Relaxed structures: ZnO/Mg0.375Cd0.25Zn0.375O on ZnO(10−10)

Each layer is strained to the substrate's lattice, and an alloy is one quasirandom cell.

Bulk Mg0.375Cd0.25Zn0.375O, strained in its (10-10) plane (4 Cd, 6 Mg, 16 O and 6 Zn atoms), relaxed in r2SCAN+rVV10:
32
Lattice="10.428 0 0 0 6.456 0 0 -3.228 5.9494" pbc="T T T"
O 0.699 1.508 0.908
O 5.876 4.775 0.871
Zn 9.083 4.813 0.915
O 0.604 4.943 0.879
Mg 3.805 1.595 0.973
Zn 9.175 1.608 0.962
O 5.75 1.71 1.043
Zn 3.875 4.888 0.965
O 3.415 3.248 1.91
Mg 6.521 3.244 1.912
Mg 1.24 -0.021 1.965
O 3.236 -0.002 2.024
O 8.704 -0.014 2.028
O 8.52 3.206 1.953
Cd 6.513 0 2.087
Cd 1.247 3.252 2.052
O 6.203 3.167 3.827
O 0.785 -0.02 3.902
Mg 9.009 3.178 3.918
Mg 3.683 -0.001 3.987
Zn 9.231 0.012 3.954
O 5.63 0.153 4.033
Cd 3.99 3.22 3.987
O 0.549 3.2 4.078
Mg 1.191 -1.641 4.982
O 8.745 -1.615 4.969
Cd 6.561 -1.516 5.031
Zn 1.222 1.608 4.984
Zn 6.511 1.606 4.978
O 8.502 1.555 4.961
O 3.165 -1.55 5.066
O 3.18 1.54 5.085

A superlattice of the two layers (8 Cd, 12 Mg, 64 O and 44 Zn atoms), relaxed in r2SCAN:
128
Lattice="10.428 0 0 0 6.456 0 0 0 23.0827" pbc="T T T"
O 0.664 1.618 0.924
Zn 3.779 1.629 0.927
Zn 9.125 1.614 0.915
O 0.599 4.815 0.9
Zn 3.86 4.822 0.903
Zn 9.055 4.823 0.854
O 5.859 4.859 0.879
O 5.749 1.613 1.107
O 8.432 3.22 1.829
Zn 1.255 6.428 1.836
O 8.451 6.447 1.815
Zn 1.265 3.234 1.869
O 3.235 3.249 1.901
Zn 6.451 3.261 1.901
O 3.23 6.432 1.855
Zn 6.471 6.435 1.901
Zn 3.875 0 3.717
O 0.632 3.228 3.727
Zn 9.088 3.23 3.705
O 0.643 6.45 3.709
Zn 9.098 6.452 3.698
Zn 3.887 3.237 3.752
O 5.863 3.251 3.765
O 5.854 6.449 3.756
Zn 1.278 1.61 4.648
O 8.475 1.61 4.65
O 3.255 1.613 4.666
Zn 6.497 1.617 4.664
Zn 1.277 4.84 4.657
O 8.479 4.846 4.658
O 3.252 4.852 4.677
Zn 6.504 4.856 4.697
O 0.656 1.626 6.515
Zn 3.892 1.632 6.533
O 5.871 1.622 6.526
Zn 9.109 1.621 6.527
O 0.655 4.843 6.521
Zn 3.892 4.85 6.539
O 5.868 4.856 6.547
Zn 9.11 4.851 6.533
Zn 1.29 0.007 7.44
O 3.266 0.014 7.463
Zn 6.505 0.015 7.47
O 8.481 0.009 7.479
Zn 1.285 3.234 7.468
O 3.262 3.238 7.482
Zn 6.509 3.235 7.454
O 8.488 3.234 7.483
Zn 3.899 0.012 9.324
O 5.88 0.004 9.332
O 0.662 3.233 9.338
O 5.871 3.237 9.302
O 0.652 6.455 9.291
Zn 9.111 0 9.355
Zn 3.892 3.234 9.358
Zn 9.113 3.235 9.36
Zn 1.296 1.598 10.243
Zn 6.508 1.631 10.246
O 3.273 1.609 10.285
O 8.492 1.615 10.318
Zn 6.497 4.837 10.259
O 8.482 4.847 10.325
Zn 1.295 4.863 10.259
O 3.277 4.865 10.29
O 0.678 1.489 12.09
Mg 3.905 1.578 12.139
O 5.852 1.714 12.071
O 5.881 4.747 12.111
O 0.658 4.96 12.096
Zn 9.153 1.607 12.176
Zn 9.132 4.835 12.189
Zn 3.905 4.895 12.168
O 3.432 3.218 13.043
Mg 6.576 3.207 13.064
O 3.273 0.021 13.205
Cd 6.537 0.023 13.22
Cd 1.264 3.228 13.229
O 8.564 3.216 13.191
Mg 1.28 6.45 13.164
O 8.724 0 13.273
O 6.2 3.124 14.976
Cd 3.996 3.214 15.133
Mg 9.052 3.183 15.133
O 0.816 6.429 15.096
Mg 3.72 0.001 15.16
Zn 9.259 0.016 15.174
O 5.664 0.142 15.184
O 0.589 3.2 15.27
Zn 1.245 1.598 16.177
Zn 6.537 1.587 16.153
O 8.528 1.567 16.162
Mg 1.227 4.812 16.169
O 8.75 4.839 16.165
O 3.197 4.904 16.229
Cd 6.563 4.906 16.173
O 3.204 1.536 16.251
O 5.893 1.529 17.998
O 0.629 1.703 18.024
O 0.716 4.734 18.04
Zn 3.894 1.642 18.079
Zn 9.105 1.587 18.057
Mg 3.828 4.823 18.083
Zn 9.185 4.839 18.096
O 5.771 4.929 18.155
O 3.418 0.008 19.029
Mg 6.536 0.001 19.037
Mg 1.267 3.203 19.081
O 3.259 3.224 19.129
O 8.691 3.217 19.135
O 8.531 6.435 19.089
Cd 1.253 0.011 19.211
Cd 6.503 3.216 19.222
O 0.783 3.197 21.006
Zn 9.228 3.246 21.042
O 6.192 6.41 20.953
Mg 9.01 6.422 21.036
Mg 3.694 3.227 21.077
Cd 3.989 6.445 21.114
O 5.636 3.373 21.187
O 0.547 6.431 21.245
O 8.73 1.629 22.05
O 8.499 4.791 22.032
Mg 1.176 1.605 22.119
Zn 1.207 4.811 22.107
Zn 6.517 4.848 22.106
O 3.146 1.695 22.156
Cd 6.552 1.708 22.202
O 3.162 4.748 22.166
